Relaxed structures from a DFT study of the aqueous cleavage of the Ga-P bond of Ga(OH)2(H2O)-PH2 (a cluster model of GaP) by HF; 2 further explicit waters

They can include metastable forms and fragments. Learned potentials proposed many of the starting structures.

The reactants' complex (1 F, 1 Ga, 11 H, 5 O and 1 P atoms, singlet), relaxed in B3LYP-D4 in a continuum of water:
19
pbc="F F F"
O 0.684 1.405 -1.181
Ga 0.224 -0.442 -1.211
O -1.588 -0.391 -0.816
O 0.947 -1.051 0.546
P 1.083 -1.675 -2.987
F 0.651 2.66 0.818
O 0.156 0.525 2.399
O -2.426 0.051 1.695
H 1.506 1.596 -1.658
H 1.913 -1.155 0.566
H -2.063 -1.14 -1.207
H 0.682 -0.442 1.337
H 0.785 -2.923 -2.374
H 2.413 -1.625 -2.486
H 0.672 2.085 -0.105
H -0.821 0.404 2.272
H 0.348 1.388 1.967
H -2.167 -0.102 0.744
H -3 0.831 1.682

The products' complex (1 F, 1 Ga, 11 H, 5 O and 1 P atoms, singlet), relaxed in B3LYP-D4 in a continuum of water:
19
pbc="F F F"
O -0.341 -2.614 1.188
Ga 0.181 -0.866 1.107
O -0.024 0.119 2.641
O -0.842 0.005 -0.302
P -0.128 -1.884 -2.917
F 1.902 -0.634 0.558
O 0.185 2.77 2.187
O -0.347 2.519 -0.44
H -0.275 -3.044 0.321
H 0.128 1.802 2.414
H 0.996 -1.592 -3.729
H -0.72 -0.442 -1.175
H 0.286 -3.188 -2.547
H -0.981 -2.287 -3.973
H -0.828 -0.114 3.129
H 0.447 2.705 -0.966
H -0.09 2.705 0.505
H -0.636 1.006 -0.421
H 1.088 3.033 2.419

An intermediate (1 F, 1 Ga, 11 H, 5 O and 1 P atoms, singlet), relaxed in B3LYP-D4 in a continuum of water:
19
pbc="F F F"
O -0.746 -1.449 1.132
Ga 0.109 0.153 1.506
O 1.49 0.199 0.086
O -1.077 -2.148 -1.441
P 0.927 0.721 3.607
F -1.088 1.383 0.796
O 0.462 -0.04 -2.228
O -1.225 2.082 -1.799
H -0.467 -2.165 1.723
H -0.953 -1.958 -0.47
H 2.078 0.972 0.117
H -0.675 -3.018 -1.584
H 1.913 -0.305 3.585
H 1.8 1.717 3.086
H -1.254 1.872 -0.838
H 1.119 0.122 -0.882
H -0.099 -0.842 -2.063
H -2.139 1.987 -2.107
H -0.175 0.716 -2.226

An intermediate (1 F, 1 Ga, 11 H, 5 O and 1 P atoms, singlet), relaxed in B3LYP-D4 in a continuum of water:
19
pbc="F F F"
O 1.241 1.038 -0.929
Ga 0.944 -0.431 0.157
O -0.604 -0.628 1.178
O 0.137 -1.533 -1.397
P 2.285 0.884 2.016
F 2.221 -1.745 0.369
O -2.591 0.751 0.01
O -1.937 -0.274 -2.405
H 0.892 0.9 -1.822
H -0.485 -0.36 2.101
H -0.15 -2.424 -1.139
H -0.66 -1.086 -1.827
H 1.853 2.161 2.431
H 2.479 0.278 3.274
H -1.893 0.243 0.511
H -1.663 0.445 -2.994
H -3.439 0.43 0.351
H -2.255 0.17 -1.573
H 3.624 1.182 1.689

A reactant or product on its own (1 F, 5 H and 2 O atoms, singlet), relaxed in B3LYP-D4 in a continuum of water:
8
pbc="F F F"
F 0.047 -0.113 2.75
O -0.929 0.185 0.519
O 0.865 -0.515 -1.384
H 1.393 0.23 -1.711
H -1.194 1.105 0.362
H -0.279 -0.035 -0.201
H 0.439 -0.879 -2.176
H -0.342 0.021 1.84
